Relaxed point defects in SbAsGa2 (I-42d)

Each is one defect in a periodic cell, named by the atoms that it adds and removes. Nearby atoms may have rearranged, and its site needn't be the most stable one. Unless it was free, the lattice is the bulk crystal's, which may come from another functional.

One As vacancy (As11Ga24Sb12, charge -3), loosely relaxed in r2SCAN+rVV10:
47
Lattice="2.9402 -8.8206 -5.8577 2.9402 8.8206 -5.8577 8.8206 -2.9402 5.8577" pbc="T T T"
Sb 5.88 0.01 -11.687
Sb 5.946 -2.862 -8.726
Sb 5.838 2.816 -8.631
Ga 4.39 -4.457 -7.296
Ga 7.052 -0.78 -7.162
Ga 4.764 0.686 -7.049
Sb 8.696 -2.78 -5.963
As 5.874 -5.835 -5.87
Sb 3.092 2.77 -5.893
As 5.893 5.841 -5.851
Sb 8.74 2.862 -5.79
Sb 3.014 -2.863 -5.712
Ga 4.784 -0.92 -4.689
Ga 6.908 0.94 -4.738
Ga 4.57 -7.289 -4.365
Ga 13.07 -4.464 -4.378
Ga 7.18 -4.301 -4.422
Ga 10.43 -1.511 -4.385
Ga 4.543 4.363 -4.354
Sb 8.791 -5.824 -2.952
As 5.815 -2.809 -3.022
Sb 8.817 0.011 -2.977
As 5.935 2.813 -3.029
As 5.887 -8.81 -2.941
As 11.802 -2.97 -2.913
Sb 2.919 -0.011 -2.935
As 11.773 2.913 -2.901
Ga 10.292 -10.131 -1.451
Ga 7.331 -7.449 -1.469
Ga 4.467 -4.265 -1.509
Ga 7.373 -1.646 -1.508
Ga 10.327 1.522 -1.459
Ga 4.385 1.649 -1.5
Ga 7.265 4.247 -1.52
Ga 10.329 -4.303 -1.443
Ga 1.48 -1.614 -1.431
As 8.819 -8.805 0.014
As 8.838 -2.946 0.007
Sb 5.875 -0.005 -0.039
As 8.811 2.923 -0.027
Ga 7.493 -4.457 1.439
Ga 10.198 -7.393 1.52
Ga 4.267 -1.471 1.454
Ga 10.152 -1.43 1.489
Ga 7.45 1.489 1.454
Sb 5.89 -2.951 2.928
As 8.804 0.06 2.94

One As vacancy (As11Ga24Sb12, charge +1), relaxed in r2SCAN+rVV10:
47
Lattice="2.9402 -8.8206 -5.8577 2.9402 8.8206 -5.8577 8.8206 -2.9402 5.8577" pbc="T T T"
Sb 5.853 -2.95 -8.813
Sb 5.879 2.882 -8.756
Ga 7.257 -1.269 -7.354
Ga 4.398 -4.549 -7.314
Ga 4.618 1.104 -7.196
As 5.884 -5.853 -5.855
Sb 8.785 -2.875 -5.856
Sb 3.005 2.849 -5.891
Sb 8.737 2.913 -5.89
Sb 3.006 -2.892 -5.82
Ga 4.681 -1.253 -4.496
Ga 4.569 -7.332 -4.407
Ga 7.212 -4.381 -4.386
Ga 13.074 -4.409 -4.417
Ga 10.481 -1.462 -4.386
Ga 7.135 1.405 -4.366
Ga 4.555 4.398 -4.428
As 5.884 -2.873 -2.979
As 5.864 -8.808 -2.934
Sb 8.812 -5.873 -2.92
As 11.806 -2.957 -2.885
Sb 8.818 -0.053 -2.916
Sb 2.948 0.024 -2.945
As 5.822 2.937 -2.924
As 11.752 2.931 -2.941
Ga 10.296 -10.14 -1.477
Ga 7.334 -7.488 -1.461
Ga 10.3 -4.284 -1.454
Ga 4.382 -4.229 -1.531
Ga 1.463 -1.617 -1.48
Ga 10.3 1.6 -1.481
Ga 7.343 4.262 -1.495
Ga 7.344 -1.647 -1.435
Ga 4.387 1.612 -1.432
As 8.835 -8.805 -0.015
As 8.818 -2.975 0.007
As 2.929 -2.935 -0.025
Sb 0.008 0.014 -0.013
Sb 5.877 -0.002 0.01
As 8.805 2.927 -0.008
Ga 10.153 -7.358 1.493
Ga 7.456 -4.441 1.457
Ga 4.248 -1.486 1.461
Ga 10.136 -1.466 1.466
Ga 7.485 1.475 1.477
Sb 5.871 -2.937 2.92
As 8.82 0.012 2.922

One As vacancy (As11Ga24Sb12, charge -1), relaxed in r2SCAN+rVV10:
47
Lattice="2.9402 -8.8206 -5.8577 2.9402 8.8206 -5.8577 8.8206 -2.9402 5.8577" pbc="T T T"
Sb 5.878 -2.965 -8.878
Ga 6.944 -0.973 -7.435
Ga 4.827 0.914 -7.39
Ga 4.416 -4.469 -7.302
Sb 8.66 -2.723 -5.974
Sb 3.114 2.682 -5.948
As 5.865 5.839 -5.873
As 5.903 -5.79 -5.84
Sb 3.179 -2.701 -5.768
Sb 8.583 2.711 -5.778
Ga 10.454 -1.433 -4.467
Ga 4.586 -7.286 -4.435
Ga 13.037 -4.455 -4.442
Ga 7.245 -4.291 -4.382
Ga 4.546 4.319 -4.437
Ga 4.954 -1 -4.297
Ga 6.801 0.986 -4.31
As 5.842 -8.808 -2.975
Sb 2.938 -5.886 -2.958
As 11.779 -2.935 -2.985
Sb 8.822 -5.832 -2.914
As 5.895 -2.899 -2.873
Sb 8.836 -0.069 -2.894
Sb 2.941 0.027 -2.857
As 5.86 2.892 -2.931
As 11.755 2.908 -2.914
Sb 8.795 5.882 -2.936
Ga 10.305 -10.127 -1.496
Ga 7.289 -7.463 -1.487
Ga 4.418 -4.307 -1.463
Ga 10.35 1.502 -1.454
Ga 7.28 4.294 -1.483
Ga 10.351 -4.249 -1.443
Ga 7.402 -1.682 -1.385
Ga 1.459 -1.621 -1.449
Ga 4.384 1.668 -1.407
As 8.864 -8.736 -0.051
As 8.79 2.902 -0.05
Sb 11.75 -11.745 -0.004
Sb 5.876 -0.002 0.006
As 8.81 -3.038 0.083
Ga 10.241 -7.246 1.43
Ga 4.23 -1.485 1.444
Ga 7.378 -4.542 1.478
Ga 10.17 -1.486 1.487
Ga 7.472 1.477 1.482
As 8.849 0.042 2.929

One Sb vacancy (As12Ga24Sb11, charge -3), relaxed in r2SCAN+rVV10:
47
Lattice="2.9402 -8.8206 -5.8577 2.9402 8.8206 -5.8577 8.8206 -2.9402 5.8577" pbc="T T T"
Sb 5.817 -2.824 -8.913
Ga 4.339 -4.524 -7.481
Ga 7.342 -1.285 -7.396
Ga 4.377 1.359 -7.401
As 5.83 -5.813 -5.931
Sb 8.802 -2.908 -5.907
As 5.846 0.027 -5.919
Ga 3.015 8.665 -5.739
Ga 4.436 -7.369 -4.566
Ga 12.997 -4.233 -4.578
Ga 10.412 -1.344 -4.465
Ga 4.511 4.477 -4.456
Ga 7.187 -4.395 -4.443
Ga 4.512 -1.448 -4.442
Ga 7.154 1.526 -4.442
As 5.872 -8.756 -2.988
Sb 8.807 -5.884 -2.966
Sb 2.922 -5.837 -3.002
As 5.859 -2.917 -2.969
As 11.669 -2.894 -2.974
Sb 2.901 0.024 -2.982
Sb 8.757 0.051 -2.958
As 5.821 2.989 -2.972
Ga 7.362 4.33 -1.571
Ga 4.382 -4.251 -1.491
Ga 10.229 -4.223 -1.482
Ga 7.303 -1.574 -1.466
Ga 4.361 1.643 -1.491
Ga 10.253 1.688 -1.509
Ga 7.413 -7.555 -1.428
Ga 1.359 -1.507 -1.443
As 8.963 -8.975 -0.135
Sb 11.731 0.04 -0.067
Sb 5.887 -5.854 -0.032
Sb 11.714 -5.869 -0.048
As 2.949 -2.878 -0.016
As 8.771 -2.905 0
Sb 5.827 0.027 0.014
As 8.74 2.944 -0.024
Ga 10.024 -7.373 1.389
Ga 7.383 -4.318 1.539
Ga 10.09 -1.362 1.461
Ga 7.543 1.403 1.503
Ga 4.327 -1.525 1.577
As 8.807 -5.842 2.876
As 8.689 -0.142 3.04
Sb 6.071 -2.742 3.203

One Sb vacancy (As12Ga24Sb11, charge +1), relaxed in r2SCAN+rVV10:
47
Lattice="2.9402 -8.8206 -5.8577 2.9402 8.8206 -5.8577 8.8206 -2.9402 5.8577" pbc="T T T"
Sb 5.8 -2.749 -9.002
As 8.819 -0.019 -8.783
Sb 5.815 2.942 -8.758
Ga 4.362 -4.478 -7.469
Ga 7.284 -1.346 -7.345
Ga 4.33 1.28 -7.32
As 5.89 -5.798 -5.967
Sb 8.819 -2.934 -5.898
As 5.846 0.001 -5.873
As 11.771 -0.083 -5.836
Sb 8.836 2.909 -5.838
As 5.906 5.857 -5.778
Ga 13.222 -3.974 -4.854
Ga 7.228 -4.393 -4.403
Ga 4.556 -1.498 -4.407
Ga 10.358 -1.425 -4.354
Ga 7.147 1.486 -4.402
Ga 4.48 4.417 -4.368
Ga 4.786 -7.065 -4.216
As 11.773 -2.927 -3.041
Sb 8.827 -5.893 -2.929
As 5.885 -2.943 -2.932
Sb 2.938 0.014 -2.931
Sb 8.751 0.032 -2.916
As 5.812 2.932 -2.934
As 11.73 2.914 -2.925
Sb 8.834 5.834 -2.872
Ga 1.689 -1.847 -1.639
Ga 7.391 -7.53 -1.459
Ga 4.441 -4.283 -1.473
Ga 10.323 -4.253 -1.517
Ga 7.346 -1.625 -1.451
Ga 7.318 4.19 -1.47
Ga 4.427 1.584 -1.434
Ga 10.233 1.615 -1.434
Ga 10.344 -10.624 -1.009
Sb 11.754 -5.876 -0.03
As 8.845 -2.948 -0.028
Sb 5.924 0.011 0.031
Sb 11.716 -0.005 0.006
As 8.846 2.979 0.039
Ga 10.132 -7.36 1.417
Ga 7.506 -4.386 1.456
Ga 10.088 -1.461 1.495
Ga 4.326 -1.443 1.495
Ga 7.554 1.409 1.587
As 8.757 -0.209 3.131

One Sb vacancy (As12Ga24Sb11, charge -1), loosely relaxed in r2SCAN+rVV10:
47
Lattice="2.9402 -8.8206 -5.8577 2.9402 8.8206 -5.8577 8.8206 -2.9402 5.8577" pbc="T T T"
Sb 5.791 -2.741 -9.022
Ga 4.405 -4.487 -7.461
Ga 7.314 -1.339 -7.388
Ga 4.375 1.309 -7.37
As 5.858 -5.852 -5.959
Sb 8.809 -2.947 -5.907
As 5.851 -0.014 -5.877
As 11.768 0.012 -5.755
Ga 4.467 -7.763 -4.954
Ga 13.174 -3.965 -4.913
Ga 7.21 -4.453 -4.439
Ga 4.553 -1.501 -4.386
Ga 10.368 -1.444 -4.352
Ga 7.186 1.466 -4.424
Ga 4.52 4.458 -4.405
Sb 2.993 -6.081 -3.113
As 5.838 -8.816 -2.997
As 11.762 -2.958 -3.015
As 5.867 2.957 -2.977
Sb 8.834 -5.903 -2.931
As 5.908 -2.967 -2.946
Sb 2.954 0.01 -2.9
Sb 8.781 0.037 -2.892
Sb 8.878 5.833 -2.83
Ga 4.404 -4.364 -1.576
Ga 7.356 -7.539 -1.496
Ga 10.298 -4.252 -1.483
Ga 4.431 1.66 -1.5
Ga 10.3 1.674 -1.458
Ga 7.34 4.189 -1.462
Ga 7.331 -1.618 -1.422
Ga 1.5 -1.145 -0.977
Ga 10.315 -10.575 -0.944
Sb 5.923 -5.885 0.029
Sb 11.755 -5.881 -0.015
As 2.968 -2.943 0.012
As 8.833 -2.942 0.012
Sb 5.858 0.004 0.033
Sb 11.753 0.003 -0.012
As 8.823 2.924 0.05
Ga 7.571 -4.432 1.546
Ga 4.303 -1.519 1.546
Ga 10.137 -1.459 1.516
Ga 10.169 -7.295 1.584
Ga 7.522 1.37 1.565
As 8.758 -0.2 3.142
As 8.954 -5.697 3.175

One Ga vacancy (As12Ga23Sb12, charge -3), loosely relaxed in r2SCAN+rVV10:
47
Lattice="2.9402 -8.8206 -5.8577 2.9402 8.8206 -5.8577 8.8206 -2.9402 5.8577" pbc="T T T"
Sb 5.87 -2.92 -8.793
Ga 7.435 -1.304 -7.372
Ga 4.49 1.403 -7.423
Ga 4.483 -4.578 -7.287
Sb 8.814 -2.967 -5.857
As 5.888 -0.003 -5.903
Sb 2.963 2.929 -5.885
As 5.715 -6.025 -5.758
Sb 3.158 -8.614 -5.588
Ga 7.126 -4.48 -4.476
Ga 13.146 -4.347 -4.48
Ga 4.549 -1.454 -4.411
Ga 10.452 -1.485 -4.408
Ga 7.206 1.474 -4.428
Ga 4.554 4.438 -4.402
Sb 3.111 -6.03 -3.187
As 5.748 -8.712 -3.056
As 5.867 -2.961 -2.955
Sb 8.781 -5.895 -2.939
As 11.779 -2.95 -2.94
Sb 2.937 -0.005 -2.91
Sb 8.812 -0.011 -2.944
As 5.879 2.935 -2.948
Ga 4.308 -4.325 -1.554
Ga 7.302 -7.615 -1.515
Ga 10.289 -4.28 -1.488
Ga 7.313 -1.623 -1.469
Ga 10.288 1.615 -1.47
Ga 7.36 4.261 -1.481
Ga 10.386 -10.216 -1.358
Ga 4.347 1.703 -1.424
Ga 1.386 -1.531 -1.345
Sb 5.881 -5.886 -0.063
As 8.844 -8.816 0.002
Sb 11.747 -5.892 -0.003
As 2.954 -2.933 -0.013
As 8.816 -2.946 -0.014
Sb 5.847 0.007 -0.005
As 8.822 2.935 0.001
Ga 7.466 -4.422 1.453
Ga 10.151 -1.469 1.469
Ga 4.217 -1.438 1.546
Ga 7.487 1.457 1.477
Ga 10.172 -7.382 1.56
As 8.832 0.002 2.947
As 8.815 -5.842 2.951
Sb 5.913 -2.918 2.953

One interstitial Ga atom (As12Ga25Sb12, charge +3), relaxed in r2SCAN+rVV10:
49
Lattice="2.9402 -8.8206 -5.8577 2.9402 8.8206 -5.8577 8.8206 -2.9402 5.8577" pbc="T T T"
Sb 5.993 -2.921 -8.712
Ga 4.495 1.247 -7.432
Ga 4.439 -4.587 -7.224
Ga 7.392 -1.156 -7.224
Sb 2.944 -2.933 -5.858
As 5.903 -5.917 -5.82
Sb 8.767 -2.914 -5.843
As 11.721 0.02 -5.824
As 5.832 0.053 -5.799
Ga 4.559 -7.355 -4.365
Ga 7.207 -4.436 -4.379
Ga 13.107 -4.329 -4.448
Ga 4.588 -1.523 -4.383
Ga 10.425 -1.475 -4.39
Ga 7.244 1.48 -4.381
Ga 4.648 4.41 -4.396
As 5.894 -8.803 -2.929
Sb 2.949 -5.852 -2.919
Sb 8.833 -5.879 -2.906
As 5.902 -2.969 -2.923
As 11.741 -2.961 -2.93
Sb 2.991 -0.044 -2.928
Sb 8.806 -0.038 -2.919
As 5.885 2.913 -2.925
Ga 10.26 1.67 -1.589
Ga 7.243 4.388 -1.561
Ga 7.347 -7.484 -1.456
Ga 10.301 -4.279 -1.455
Ga 7.349 -1.651 -1.464
Ga 1.488 -1.629 -1.484
Ga 4.41 1.605 -1.46
Ga 10.188 -10.166 -1.377
Ga 4.426 -4.254 -1.45
As 8.773 3.032 -0.103
Sb 5.878 -5.874 -0.003
As 8.807 -2.976 -0.023
As 2.954 -2.921 -0.019
Sb 0.059 0.022 -0.03
Sb 5.862 -0.04 -0.042
Sb 11.758 0.02 -0.006
Ga 7.513 -4.443 1.445
Ga 7.392 1.47 1.413
Ga 10.162 -7.361 1.452
Ga 10.155 -1.607 1.476
Ga 4.264 -1.483 1.478
Ga 10.172 1.535 1.491
As 8.863 -5.868 2.895
Sb 5.92 -2.932 2.894
As 8.831 -0.084 2.968
